Relaxed structures from a DFT study of the asymmetric 52.2° grain boundary (3 -4 0)/(2 -11 10) (Σ75) in fluorite CoSi2

They can include metastable forms and reference structures, such as a clean host or a free molecule. Learned potentials proposed many of the starting structures, and made any amorphous part.

A form of the boundary (169 Co and 338 Si atoms), relaxed in r2SCAN:
507
Lattice="13.552 0 -0.0046 3.1274 15.637 -0.0026 -5.8465 -2.3729 30.221" pbc="T T T"
Si 7.045 1.302 0.047
Si 7.55 3.865 0.041
Si 8.084 6.511 0.021
Co 7.034 10.812 0.139
Co 4.952 0.373 0.243
Co 6.005 5.566 0.287
Si 3.37 2.006 0.507
Si 3.909 4.657 0.517
Si 4.435 7.239 0.524
Si 4.974 9.87 0.518
Si 5.468 12.47 0.481
Si 5.99 15.082 0.483
Co 1.283 1.094 0.765
Co 3.406 11.51 0.837
Co 2.344 6.301 0.852
Si 13.262 2.754 1.047
Si 14.312 7.966 1.023
Si 14.87 10.556 1.049
Si 12.756 0.154 1.094
Si 13.793 5.353 1.055
Si 15.395 13.172 1.071
Co 12.229 7.018 1.316
Co 13.301 12.247 1.305
Co 11.173 1.82 1.374
Si 10.677 8.701 1.559
Si 11.2 11.341 1.551
Si 11.744 13.936 1.632
Si 9.095 0.85 1.663
Si 9.641 3.51 1.725
Si 10.143 6.088 1.707
Co 8.587 7.786 1.871
Si 7.545 12.13 1.949
Co 9.652 13.037 1.875
Co 7.565 2.535 1.969
Si 7.036 9.484 2.033
Si 5.465 1.596 2.143
Si 6.031 4.223 2.119
Si 6.528 6.835 2.117
Si 8.079 14.703 2.14
Co 3.895 3.278 2.328
Co 5.978 13.744 2.33
Co 4.938 8.505 2.384
Si 1.785 2.331 2.626
Si 4.408 15.38 2.616
Si 2.288 4.926 2.689
Si 2.868 7.478 2.725
Si 3.412 10.187 2.698
Si 3.928 12.741 2.707
Co 13.765 3.987 2.927
Co 1.342 9.147 2.917
Co 2.352 14.393 2.955
Si 13.322 10.831 3.095
Si 13.796 13.519 3.135
Si 11.17 0.412 3.165
Si 11.662 3.07 3.239
Si 12.214 5.661 3.166
Si 12.759 8.261 3.161
Co 11.218 9.958 3.39
Co 12.195 15.154 3.605
Co 10.118 4.794 3.727
Si 9.121 9.098 3.66
Si 9.731 11.672 3.692
Si 8.073 3.775 3.816
Si 8.598 6.534 3.765
Co 7.591 10.867 3.785
Si 10.142 14.214 3.81
Si 7.553 1.234 3.886
Si 4.468 4.619 3.988
Co 6.566 5.519 4.04
Co 5.456 0.304 4.102
Si 3.823 1.979 4.198
Si 4.9 7.192 4.169
Si 5.552 9.828 4.171
Si 5.982 12.433 4.198
Si 6.475 14.989 4.179
Co 1.735 0.971 4.526
Si 0.134 2.591 4.741
Si 1.287 7.755 4.733
Si 1.9 10.424 4.726
Co 3.987 11.394 4.718
Si -0.309 -0.017 4.773
Si 0.669 5.138 4.838
Co 2.816 5.963 4.817
Si 2.424 13.049 4.836
Co 13.865 12.112 4.882
Co 11.625 1.612 5.016
Co 12.657 6.895 5.035
Si 11.792 11.179 5.172
Si 11.169 8.649 5.268
Si 10.053 3.265 5.419
Si 12.264 13.77 5.399
Si 9.538 0.666 5.52
Si 10.474 6.171 5.535
Si 7.647 9.711 5.623
Si 8.127 12.046 5.632
Co 9.016 7.943 5.668
Si 5.764 1.747 5.834
Si 6.49 4.094 5.757
Co 6 8.321 5.819
Si 8.649 14.503 5.845
Co 8.042 2.43 5.944
Co 4.212 3.635 5.881
Co 10.303 12.731 5.883
Co 6.507 13.662 6.013
Co 5.047 5.999 6.077
Si 7.303 6.443 6.084
Si 2.326 2.275 6.246
Si 4.751 15.132 6.294
Si 4.03 9.828 6.39
Co 1.824 9.081 6.559
Si 13.807 10.674 6.582
Si 11.767 0.225 6.744
Si 12.57 5.431 6.672
Si 13.253 8.18 6.709
Si 4.547 12.561 6.674
Si 14.264 13.159 6.721
Co 0.391 3.634 6.763
Si 2.432 4.648 6.842
Si 11.878 2.779 6.947
Si 2.754 7.101 6.88
Co 2.789 14.169 6.94
Co 11.653 9.944 7.124
Si 4.909 7.743 7.578
Co 8.514 10.573 7.573
Si 3.287 0.239 7.746
Si 7.424 8.473 7.737
Co 13.037 14.972 7.736
Co 4.141 2.257 7.755
Si 5.144 4.431 7.827
Si 7.931 4.532 7.823
Co 8.917 6.636 7.751
Si 6.955 12.311 7.762
Si 8.449 1.166 7.923
Si 9.924 8.715 7.941
Si 11.818 13.011 7.946
Si 5.771 0.713 7.973
Co 9.719 3.134 7.984
Si 9.436 12.643 8.026
Co 7.965 14.344 7.975
Si 10.621 5.185 8.209
Si 10.933 1.34 8.63
Co 0.863 7.689 8.632
Co 13.551 11.562 8.569
Si 0.215 2.073 8.677
Si 1.757 9.832 8.732
Si -0.103 5.58 8.812
Si 12.914 9.33 8.81
Si 1.253 13.485 8.862
Co 1.429 0.121 9.005
Co 1.46 3.956 9.003
Si 3.764 13.647 8.988
Si 2.384 5.98 9.064
Si 4.399 9.963 9.082
Co 5.3 12.008 9.141
Si 2.682 2.098 9.401
Co 5.934 8.268 9.443
Si 6.953 10.368 9.435
Si 6.262 14.112 9.478
Co 6.464 4.523 9.611
Si 4.975 6.222 9.578
Si 7.546 6.578 9.645
Si 5.373 2.517 9.663
Co 7.066 0.938 9.761
Si 8.125 2.957 9.841
Si 9.524 10.791 9.769
Si 9.117 14.533 9.845
Si 8.615 -0.758 9.875
Si 10.067 7.01 9.896
Co 11.072 9.111 9.943
Co 10.647 12.846 9.93
Si 10.638 3.38 10.187
Co 11.704 5.395 10.246
Si 12.111 11.187 10.326
Co -1.349 1.655 10.428
Si 12.729 7.434 10.386
Si 11.163 -0.365 10.487
Si -0.265 3.715 10.594
Si 1.202 11.551 10.588
Co 2.812 9.889 10.723
Si 1.795 7.825 10.779
Co 2.275 13.587 10.757
Si 0.174 -0.01 10.896
Si 3.838 11.922 10.94
Si 2.329 4.097 11.065
Co 3.371 6.157 11.097
Si 2.711 0.35 11.162
Si 4.377 8.234 11.161
Co 3.828 2.358 11.339
Si 6.401 12.27 11.254
Si 4.909 4.415 11.387
Co 7.434 14.344 11.401
Si 5.453 0.745 11.512
Si 6.982 8.567 11.468
Co 7.998 10.636 11.454
Si 9.045 12.687 11.628
Si 7.515 4.844 11.656
Co 8.57 6.904 11.659
Si 9.578 8.966 11.745
Si 8.033 1.159 11.834
Co 9.111 3.203 11.889
Co 9.589 -0.521 12.012
Si 10.149 5.258 11.979
Si 11.66 13.075 11.994
Si 12.154 9.331 12.12
Si 10.652 1.547 12.2
Co 13.22 11.369 12.28
Si -0.854 5.625 12.358
Co 0.184 7.688 12.403
Si 0.698 13.427 12.429
Si -0.333 1.921 12.534
Si 1.256 9.727 12.499
Co 0.704 3.969 12.663
Si 1.755 6.021 12.74
Si 3.834 10.105 12.849
Si 3.319 13.826 12.777
Co 1.225 0.246 12.87
Si 2.248 2.295 12.989
Co 4.88 12.153 12.961
Si 4.389 6.389 13.133
Si 5.907 14.203 13.113
Co 5.418 8.446 13.158
Si 6.46 10.493 13.194
Si 4.915 2.671 13.331
Si 5.408 -1.045 13.427
Co 5.964 4.721 13.363
Si 7.004 6.777 13.391
Co 6.478 1.004 13.528
Si 9.045 10.87 13.531
Si 7.537 3.054 13.606
Si 8.036 -0.666 13.736
Si 9.582 7.146 13.734
Co 10.097 12.922 13.651
Co 10.613 9.205 13.789
Si 11.653 11.254 13.95
Si 10.106 3.444 13.968
Co 11.152 5.491 14.047
Si 10.621 -0.279 14.101
Si 12.189 7.542 14.117
Co -1.877 1.772 14.226
Si 0.711 11.629 14.319
Si -0.838 3.826 14.363
Co 1.747 13.684 14.443
Si -0.336 0.099 14.538
Si 1.222 7.915 14.473
Co 2.277 9.962 14.54
Si 1.753 4.204 14.717
Si 3.314 12.011 14.657
Co 2.788 6.256 14.778
Si 3.833 8.303 14.829
Si 2.288 0.485 14.894
Co 3.326 2.54 14.991
Si 4.365 4.59 15.037
Si 5.924 12.394 15.005
Co 3.848 -1.188 15.109
Si 4.899 0.868 15.214
Si 6.458 8.671 15.182
Co 7.497 10.721 15.228
Si 8.535 12.776 15.325
Si 6.989 4.958 15.39
Co 8.034 7.005 15.441
Si 9.069 9.057 15.502
Si 7.509 1.251 15.561
Co 8.546 3.299 15.679
Si 9.6 5.346 15.746
Si 11.159 13.162 15.681
Co 9.075 -0.423 15.776
Si 10.112 1.632 15.9
Si 11.661 9.435 15.856
Co 12.7 11.49 15.992
Si -1.366 5.719 16.102
Si 0.202 13.54 16.118
Co -0.329 7.77 16.172
Si -0.83 2.007 16.269
Si 0.716 9.817 16.251
Co 0.209 4.056 16.43
Si 1.24 6.115 16.485
Si 2.786 13.928 16.483
Co 0.726 0.339 16.568
Si 3.286 10.207 16.613
Si 1.778 2.392 16.688
Co 4.345 12.258 16.691
Si 3.818 6.484 16.827
Si 5.415 14.306 16.792
Co 4.858 8.54 16.856
Si 5.908 10.59 16.888
Si 4.363 2.768 17.025
Si 4.915 -0.942 17.106
Co 5.404 4.815 17.06
Si 6.433 6.872 17.086
Si 8.575 10.966 17.23
Co 5.943 1.108 17.258
Co 9.597 13.015 17.348
Si 7.504 -0.565 17.442
Si 6.989 3.156 17.37
Si 9.068 7.24 17.478
Co 10.119 9.292 17.556
Si 9.566 3.534 17.72
Si 11.155 11.34 17.685
Si 10.125 -0.166 17.789
Co 10.639 5.573 17.816
Co -2.398 1.892 17.939
Si 11.676 7.636 17.861
Si 0.171 11.714 18.019
Si -1.331 3.931 18.098
Si -0.838 0.186 18.225
Si 0.674 8.003 18.24
Co 1.233 13.782 18.207
Co 1.712 10.058 18.329
Si 2.789 12.102 18.385
Si 1.245 4.295 18.473
Si 1.778 0.575 18.591
Co 2.253 6.357 18.56
Si 3.307 8.417 18.563
Si 5.37 12.516 18.707
Co 3.389 -1.083 18.818
Co 2.825 2.625 18.765
Si 3.841 4.694 18.751
Si 5.914 8.846 18.831
Co 6.995 10.903 18.88
Si 4.421 0.992 18.965
Si 6.446 5.027 19.058
Co 7.452 7.104 19.122
Si 8.111 12.912 19.056
Si 8.493 9.164 19.154
Si 6.984 1.34 19.279
Si 10.649 13.271 19.322
Si 9.028 5.436 19.44
Co 8.548 -0.326 19.462
Co 8.011 3.373 19.495
Si 9.621 1.71 19.631
Si 11.087 9.546 19.625
Si -0.341 13.626 19.731
Si -1.906 5.827 19.833
Co 12.172 11.606 19.791
Si -1.289 2.074 19.893
Co -0.882 7.866 19.973
Si 0.185 9.881 20.032
Co 0.176 0.416 20.288
Co -0.249 4.15 20.276
Si 0.756 6.251 20.323
Si 2.208 14.019 20.344
Si 1.705 -1.272 20.374
Si 2.698 10.304 20.378
Si 1.298 2.47 20.45
Co 3.757 12.323 20.458
Si 3.276 6.683 20.573
Si 5.848 7.039 20.641
Co 4.359 8.738 20.608
Si 5.449 10.745 20.556
Si 4.561 -0.851 20.74
Si 3.87 2.893 20.784
Co 4.889 4.993 20.776
Si 8.141 11.163 20.818
Co 5.522 1.254 21.078
Si 6.423 3.298 21.137
Si 7.059 -0.386 21.231
Si 8.438 7.282 21.155
Co 9.363 9.305 21.216
Co 9.393 13.14 21.214
Si 9.57 -0.224 21.357
Si -2.091 3.931 21.408
Si 10.926 7.681 21.407
Si 9.065 3.43 21.487
Si 10.607 11.189 21.542
Co -2.728 1.7 21.649
Co 9.96 5.572 21.587
Si -0.11 11.921 21.589
Si 0.201 8.076 22.01
Co 2.858 -1.083 22.243
Si 1.387 0.618 22.193
Co 1.103 10.128 22.235
Si 5.052 12.548 22.246
Si -0.995 0.25 22.273
Si 0.898 4.546 22.278
Si 2.374 12.095 22.296
Si 2.892 8.729 22.396
Si 5.679 8.831 22.392
Co -2.214 -1.711 22.483
Si 3.868 0.95 22.457
Si 3.399 4.789 22.482
Co 1.906 6.625 22.468
Co 6.682 11.004 22.464
Si 7.536 13.022 22.473
Co 2.308 2.688 22.646
Si 5.914 5.518 22.641
Co -0.83 3.317 23.095
Co 8.034 -0.908 23.279
Si 8.069 6.16 23.338
Si -1.055 10.483 23.271
Si 8.391 8.613 23.377
Si -3.441 0.102 23.497
Si 6.275 0.7 23.545
Si -2.43 5.081 23.51
Si -1.748 7.831 23.547
Co 10.432 9.627 23.455
Si -0.945 13.036 23.474
Si -2.985 2.587 23.637
Co 8.999 4.18 23.659
Si 6.793 3.433 23.828
Si 6.072 -1.871 23.925
Si 8.497 10.987 23.972
Si 3.519 6.819 24.134
Co 5.776 7.262 24.142
Co 4.316 -0.401 24.206
Co 0.519 0.53 24.336
Co 6.61 9.626 24.337
Co 2.781 10.832 24.275
Si 2.174 -1.242 24.373
Co 4.823 4.94 24.4
Si 5.058 11.514 24.385
Si 4.332 9.168 24.462
Si 2.695 1.215 24.586
Si 3.175 3.55 24.596
Co 1.807 5.319 24.55
Si 0.348 7.09 24.684
Si 1.285 12.596 24.699
Si -1.441 -0.509 24.82
Si 0.77 9.996 24.8
Si -0.969 2.082 25.047
Si -0.346 4.612 24.951
Co -1.835 6.366 25.184
Co -0.803 11.649 25.203
Co -3.043 1.149 25.337
Si 8.399 0.212 25.383
Co 8.007 7.298 25.402
Si 10.154 8.123 25.38
Si 11.131 13.278 25.445
Co 6.836 1.868 25.501
Si 8.922 2.837 25.493
Si 9.535 5.506 25.486
Si 10.689 10.67 25.478
Co 9.087 12.29 25.693
Si 4.348 -1.727 26.04
Si 4.84 0.828 26.02
Si 5.271 3.433 26.048
Si 5.923 6.069 26.05
Si 7 11.282 26.021
Co 5.367 12.957 26.116
Co 4.257 7.742 26.179
Si 6.354 8.643 26.23
Si 3.269 12.027 26.333
Si 0.681 -0.953 26.409
Co 3.232 2.394 26.434
Si 2.75 9.486 26.403
Si 1.092 1.589 26.526
Si 2.224 6.728 26.454
Co 0.704 8.468 26.492
Co -1.372 -1.893 26.613
Si 1.701 4.164 26.559
Co -0.396 3.303 26.829
Si -0.839 10.192 26.98
Si -2.973 -0.257 27.084
Si -2.499 2.431 27.124
Si -1.937 5 27.058
Si -1.392 7.601 27.053
Si -0.348 12.849 27.054
Co 8.47 -1.132 27.264
Co 9.481 4.115 27.302
Co -2.942 9.274 27.291
Si 6.894 0.52 27.512
Si 7.41 3.074 27.521
Si 7.954 5.784 27.494
Si 8.535 8.335 27.53
Si 6.415 -2.119 27.603
Si 9.038 10.93 27.592
Co 5.885 4.756 27.835
Co 4.844 -0.482 27.889
Co 6.928 9.983 27.891
Si 2.743 -1.441 28.078
Si 4.295 6.426 28.101
Si 4.792 9.038 28.1
Si 5.358 11.665 28.076
Si 3.786 3.777 28.186
Co 3.258 10.726 28.249
Co 1.171 0.224 28.343
Si 3.277 1.131 28.27
Co 2.236 5.475 28.348
Si 0.68 7.174 28.512
Si 1.182 9.751 28.494
Si -0.922 -0.675 28.587
Si 1.728 12.412 28.556
Si -0.377 1.92 28.668
Si 0.145 4.56 28.66
Co -0.351 11.441 28.845
Co -2.478 1.014 28.914
Co -1.407 6.243 28.903
Si -4.572 0.09 29.148
Si -1.934 13.108 29.125
Si -4.047 2.705 29.169
Si -3.489 5.295 29.196
Si -2.971 7.908 29.164
Si -2.44 10.507 29.172
Co 7.417 1.752 29.382
Co 8.479 6.96 29.367
Co 9.54 12.168 29.453
Si 4.833 -1.82 29.736
Si 5.355 0.791 29.738
Si 5.849 3.391 29.701
Si 6.388 6.022 29.694
Si 6.914 8.604 29.702
Si 7.453 11.255 29.712
Co 4.818 7.696 29.932
Co 5.87 12.888 29.976
Co 3.788 2.449 30.08
Si 2.739 6.75 30.197
Si 3.272 9.396 30.178
Si 3.777 11.96 30.172
